Relaxed surfaces of Sc4AlN3 (P63/mmc)

Miller indices refer to the conventional cell with roughly a = 3.2 Å, c = 25.0 Å. A slab's termination, or an adsorbate's site, needn't be the most stable one. Unless it was free, the lattice is the bulk crystal's, which may come from another functional.

A (10-10) slab with N added as an adsorbate (Al12N37Sc48), relaxed in RPBE with the first 80 atoms held:
97
Lattice="6.4581 0 0 0 25.145 0 0 0 27.9501" pbc="T T F"
Al 0 18.859 6.79
Al 3.229 18.859 6.79
Sc 1.615 16.396 7.333
Sc 4.844 16.396 7.333
Sc 1.615 21.321 7.333
Sc 4.844 21.321 7.333
N 0 15.275 8.181
N 3.229 15.275 8.181
N 0 22.443 8.181
N 3.229 22.443 8.181
Sc 1.615 13.935 9.184
Sc 4.844 13.935 9.184
Al 1.615 18.859 9.24
Al 4.844 18.859 9.24
Sc 1.615 23.783 9.184
Sc 4.844 23.783 9.184
N 0 12.64 9.976
N 3.229 12.64 9.976
N 0 25.078 9.976
N 3.229 25.078 9.976
Sc 0 16.463 10.062
Sc 3.229 16.463 10.062
Sc 0 21.255 10.062
Sc 3.229 21.255 10.062
Sc 1.615 1.186 10.881
Sc 4.844 1.186 10.881
Sc 1.615 11.386 10.881
Sc 4.844 11.386 10.881
N 1.615 15.26 10.969
N 4.844 15.26 10.969
N 1.615 22.458 10.969
N 4.844 22.458 10.969
N 0 2.617 11.728
N 3.229 2.617 11.728
N 0 9.956 11.728
N 3.229 9.956 11.728
Al 0 18.859 11.823
Al 3.229 18.859 11.823
Sc 0 13.887 11.864
Sc 3.229 13.887 11.864
Sc 0 23.83 11.864
Sc 3.229 23.83 11.864
Sc 1.615 3.776 12.534
Sc 4.844 3.776 12.534
Sc 1.615 8.796 12.534
Sc 4.844 8.796 12.534
N 1.615 0 12.725
N 4.844 0 12.725
N 1.615 12.573 12.725
N 4.844 12.573 12.725
Sc 1.615 16.349 12.916
Sc 4.844 16.349 12.916
Sc 1.615 21.369 12.916
Sc 4.844 21.369 12.916
Sc 0 1.315 13.586
Sc 3.229 1.315 13.586
Al 0 6.286 13.627
Al 3.229 6.286 13.627
Sc 0 11.258 13.586
Sc 3.229 11.258 13.586
N 0 15.189 13.723
N 3.229 15.189 13.723
N 0 22.528 13.723
N 3.229 22.528 13.723
N 1.615 2.687 14.481
N 4.844 2.687 14.481
N 1.615 9.885 14.481
N 4.844 9.885 14.481
Sc 1.615 13.759 14.569
Sc 4.844 13.759 14.569
Sc 1.615 23.959 14.569
Sc 4.844 23.959 14.569
Sc 0 3.89 15.388
Sc 3.229 3.89 15.388
Sc 0 8.682 15.388
Sc 3.229 8.682 15.388
N 0 0.067 15.474
N 3.229 0.067 15.474
N 0 12.505 15.474
N 3.229 12.505 15.474
Al 1.547 6.304 16.179
Al 4.912 6.304 16.179
Sc 1.624 1.382 16.293
Sc 4.834 1.382 16.293
Sc 1.617 11.214 16.264
Sc 4.841 11.214 16.264
N 0 2.692 17.161
N 3.229 2.665 17.243
N 0 9.866 17.272
N 3.229 9.896 17.288
Sc 1.617 8.766 18.11
Sc 4.841 8.766 18.11
Sc 1.521 3.838 18.219
Sc 4.937 3.838 18.219
Al 3.229 6.34 18.444
Al 0 6.373 18.974
N 0 4.587 19.349
